Relaxed structures: MgLaPtIn3

Biaxial strain was applied to MgLaPtIn3 in the (001) plane. Positive strain is tensile. Indices refer to the conventional cell of the ordered crystal (Pmma). The atoms and the rest of the lattice relaxed, so that the only stress is the imposed one.

MgLaPtIn3 (Pmma), -1.5% biaxial strain in the (001) plane, relaxed in r2SCAN (VASP):
{"group": "Pmma", "cell": {"a": 8.237, "b": 4.334, "c": 7.65}, "sites": [["In", "2f", 0.25, 0.5, 0.0568], ["In", "4j", 0.055, 0.5, 0.6951], ["La", "2e", 0.25, 0, 0.3947], ["Mg", "2a", 0, 0, 0], ["Pt", "2e", 0.25, 0, 0.7948]]}

MgLaPtIn3 (Pmma), -1.5% biaxial strain in the (001) plane, relaxed in PBEsol (VASP):
{"group": "Pmma", "cell": {"a": 8.176, "b": 4.288, "c": 7.586}, "sites": [["In", "2f", 0.25, 0.5, 0.057], ["In", "4j", 0.0545, 0.5, 0.6923], ["La", "2e", 0.25, 0, 0.3941], ["Mg", "2a", 0, 0, 0], ["Pt", "2e", 0.25, 0, 0.7928]]}

MgLaPtIn3 (Pmma), -3% biaxial strain in the (001) plane, relaxed in r2SCAN (VASP):
{"group": "Pmma", "cell": {"a": 8.111, "b": 4.268, "c": 7.753}, "sites": [["In", "2f", 0.25, 0.5, 0.0568], ["In", "4j", 0.0532, 0.5, 0.6958], ["La", "2e", 0.25, 0, 0.3969], ["Mg", "2a", 0, 0, 0], ["Pt", "2e", 0.25, 0, 0.7942]]}

MgLaPtIn3 (Pmma), -3% biaxial strain in the (001) plane, relaxed in PBEsol (VASP):
{"group": "Pmma", "cell": {"a": 8.051, "b": 4.222, "c": 7.685}, "sites": [["In", "2f", 0.25, 0.5, 0.0572], ["In", "4j", 0.0526, 0.5, 0.6926], ["La", "2e", 0.25, 0, 0.3962], ["Mg", "2a", 0, 0, 0], ["Pt", "2e", 0.25, 0, 0.7923]]}

MgLaPtIn3 (Pmma), -4.5% biaxial strain in the (001) plane, relaxed in r2SCAN (VASP):
{"group": "Pmma", "cell": {"a": 7.986, "b": 4.202, "c": 7.891}, "sites": [["In", "2f", 0.25, 0.5, 0.0554], ["In", "4j", 0.0511, 0.5, 0.697], ["La", "2e", 0.25, 0, 0.3989], ["Mg", "2a", 0, 0, 0], ["Pt", "2e", 0.25, 0, 0.7934]]}

MgLaPtIn3 (Pmma), -4.5% biaxial strain in the (001) plane, relaxed in PBEsol (VASP):
{"group": "Pmma", "cell": {"a": 7.927, "b": 4.157, "c": 7.817}, "sites": [["In", "2f", 0.25, 0.5, 0.0567], ["In", "4j", 0.0505, 0.5, 0.6934], ["La", "2e", 0.25, 0, 0.3987], ["Mg", "2a", 0, 0, 0], ["Pt", "2e", 0.25, 0, 0.7919]]}

MgLaPtIn3 (Pmma), -4.5% biaxial strain in the (001) plane, other dimensions held, relaxed in r2SCAN (VASP):
{"group": "Pmma", "cell": {"a": 7.986, "b": 4.202, "c": 7.564}, "sites": [["In", "2f", 0.25, 0.5, 0.057], ["In", "4j", 0.0518, 0.5, 0.693], ["La", "2e", 0.25, 0, 0.3937], ["Mg", "2a", 0, 0, 0], ["Pt", "2e", 0.25, 0, 0.7932]]}

MgLaPtIn3 (Pmma), -4.5% biaxial strain in the (001) plane, other dimensions held, relaxed in PBEsol (VASP):
{"group": "Pmma", "cell": {"a": 7.927, "b": 4.157, "c": 7.503}, "sites": [["In", "2f", 0.25, 0.5, 0.0576], ["In", "4j", 0.0511, 0.5, 0.6906], ["La", "2e", 0.25, 0, 0.3936], ["Mg", "2a", 0, 0, 0], ["Pt", "2e", 0.25, 0, 0.7915]]}
